Relaxed crystal structures

Na2GeTeO6 (Fm-3m), relaxed in r2SCAN:
{"group": "Fm-3m", "cell": {"a": 7.532}, "sites": [["Na", "8c", 0.25, 0.25, 0.25], ["Ge", "4b", 0.5, 0.5, 0.5], ["Te", "4a", 0, 0, 0], ["O", "24e", 0.2516, 0, 0]]}

Bi2TeO6 (P21/c), relaxed in r2SCAN:
{"group": "P2_1/c", "cell": {"a": 8.738, "b": 5.345, "c": 5.342, "beta": 106.85}, "sites": [["Te", "2a", 0, 0, 0], ["Bi", "4e", 0.3452, 0.5123, 0.1804], ["O", "4e", 0.0415, 0.195, 0.3235], ["O", "4e", 0.5028, 0.2496, 0.5014], ["O", "4e", 0.2208, 0.9378, 0.0938]]}

Bi2TeO6 (P21/c), relaxed in PBEsol:
{"group": "P2_1/c", "cell": {"a": 8.694, "b": 5.357, "c": 5.343, "beta": 106.68}, "sites": [["Te", "2a", 0, 0, 0], ["Bi", "4e", 0.3447, 0.5108, 0.1818], ["O", "4e", 0.0469, 0.1915, 0.3289], ["O", "4e", 0.5015, 0.2493, 0.5007], ["O", "4e", 0.2224, 0.9342, 0.0908]]}

NaTaTeO6 (P21), relaxed in r2SCAN:
{"group": "P2_1", "cell": {"a": 5.331, "b": 5.395, "c": 7.619, "beta": 89.88}, "sites": [["Na", "2a", 0.7447, 0.04, -0.0001], ["Ta", "2a", 0.246, 0.0125, 0.2629], ["Te", "2a", 0.2524, 0.0124, 0.7497], ["O", "2a", 0.8197, 0.4989, 0.0037], ["O", "2a", 0.6771, 0.5207, 0.4938], ["O", "2a", 0.4629, 0.2899, 0.7928], ["O", "2a", 0.0445, 0.7265, 0.7214], ["O", "2a", 0.966, 0.2184, 0.721], ["O", "2a", 0.5305, 0.7962, 0.7924]]}

LiTaTeO6 (P21), relaxed in r2SCAN:
{"group": "P2_1", "cell": {"a": 5.133, "b": 5.322, "c": 7.467, "beta": 89.84}, "sites": [["Li", "2a", 0.7497, 0.04, 0.0013], ["Ta", "2a", 0.2462, 0.02, 0.2651], ["Te", "2a", 0.2511, 0.0208, 0.7533], ["O", "2a", 0.8614, 0.4893, 0.0027], ["O", "2a", 0.6473, 0.5407, 0.4915], ["O", "2a", 0.4382, 0.3192, 0.8113], ["O", "2a", 0.0643, 0.7185, 0.706], ["O", "2a", 0.945, 0.2104, 0.7052], ["O", "2a", 0.5519, 0.8241, 0.8125]]}

NaVTeO6 (P21), relaxed in r2SCAN:
{"group": "P2_1", "cell": {"a": 4.879, "b": 5.051, "c": 8.799, "beta": 90.85}, "sites": [["Na", "2a", 0.7278, 0.035, 0.0042], ["V", "2a", 0.2523, 0.036, 0.3318], ["Te", "2a", 0.2601, 0.0311, 0.7361], ["O", "2a", 0.8129, 0.5067, 0.0607], ["O", "2a", 0.6394, 0.5568, 0.4867], ["O", "2a", 0.4639, 0.3498, 0.7669], ["O", "2a", 0.0652, 0.7178, 0.6746], ["O", "2a", 0.942, 0.2379, 0.6793], ["O", "2a", 0.5899, 0.825, 0.7623]]}

CdTiTeO6 (P21), relaxed in r2SCAN:
{"group": "P2_1", "cell": {"a": 5.213, "b": 5.318, "c": 7.798, "beta": 89.52}, "sites": [["Cd", "2a", 0.7355, 0.04, -0.0034], ["Ti", "2a", 0.2435, 0.0057, 0.2904], ["Te", "2a", 0.245, 0.0034, 0.7445], ["O", "2a", 0.8439, 0.4721, 0.015], ["O", "2a", 0.6562, 0.5196, 0.49], ["O", "2a", 0.4537, 0.2873, 0.8031], ["O", "2a", 0.0455, 0.7051, 0.7063], ["O", "2a", 0.9464, 0.2031, 0.7122], ["O", "2a", 0.5342, 0.7863, 0.7995]]}

CaTiTeO6 (Pc), relaxed in r2SCAN:
{"group": "Pn", "cell": {"a": 5.312, "b": 5.395, "c": 7.574, "beta": 89.9}, "sites": [["Ca", "2a", 0.99, 0.7964, 0.25], ["Ti", "2a", 0.4973, 0.7428, 0.5022], ["Te", "2a", 0.4981, 0.743, 0.0005], ["O", "2a", 0.0648, 0.2393, 0.2524], ["O", "2a", 0.9247, 0.2636, 0.7477], ["O", "2a", 0.716, 0.0259, 0.032], ["O", "2a", 0.2975, 0.4567, 0.9611], ["O", "2a", 0.2197, 0.9622, 0.9681], ["O", "2a", 0.7893, 0.5415, 0.0404]]}

LiTaTeO6 (P-1), relaxed in r2SCAN:
{"group": "P-1", "cell": {"a": 5.15, "b": 5.342, "c": 7.431, "alpha": 89.96, "beta": 90.02, "gamma": 90.17}, "sites": [["Li", "2i", 0.9952, 0.0208, 0.2499], ["Ta", "1f", 0.5, 0, 0.5], ["Ta", "1c", 0, 0.5, 0], ["Te", "1d", 0.5, 0, 0], ["Te", "1g", 0, 0.5, 0.5], ["O", "2i", 0.0989, 0.4668, 0.2545], ["O", "2i", 0.3837, 0.9843, 0.2452], ["O", "2i", 0.6967, 0.2905, 0.0517], ["O", "2i", 0.8175, 0.8038, 0.445], ["O", "2i", 0.1944, 0.1885, 0.9426], ["O", "2i", 0.2949, 0.7027, 0.5518]]}

TiTe2O6 (P21/c), relaxed in r2SCAN:
{"group": "P2_1/c", "cell": {"a": 10.866, "b": 4.68, "c": 5.315, "beta": 118.83}, "sites": [["Ti", "2a", 0, 0, 0], ["Te", "4e", 0.3087, 0.5521, 0.1355], ["O", "4e", 0.074, 0.1926, 0.3604], ["O", "4e", 0.5819, 0.344, 0.4308], ["O", "4e", 0.1941, 0.8271, 0.1937]]}

NaSbTeO6 (P21), relaxed in r2SCAN:
{"group": "P2_1", "cell": {"a": 5.256, "b": 5.336, "c": 7.529, "beta": 89.85}, "sites": [["Na", "2a", 0.7406, 0.055, 0], ["Sb", "2a", 0.2487, 0.0128, 0.2608], ["Te", "2a", 0.2505, 0.0117, 0.7437], ["O", "2a", 0.8365, 0.4916, 0.0029], ["O", "2a", 0.6426, 0.5328, 0.4945], ["O", "2a", 0.4541, 0.297, 0.8034], ["O", "2a", 0.0667, 0.7054, 0.7085], ["O", "2a", 0.9449, 0.1982, 0.709], ["O", "2a", 0.5402, 0.8037, 0.8036]]}
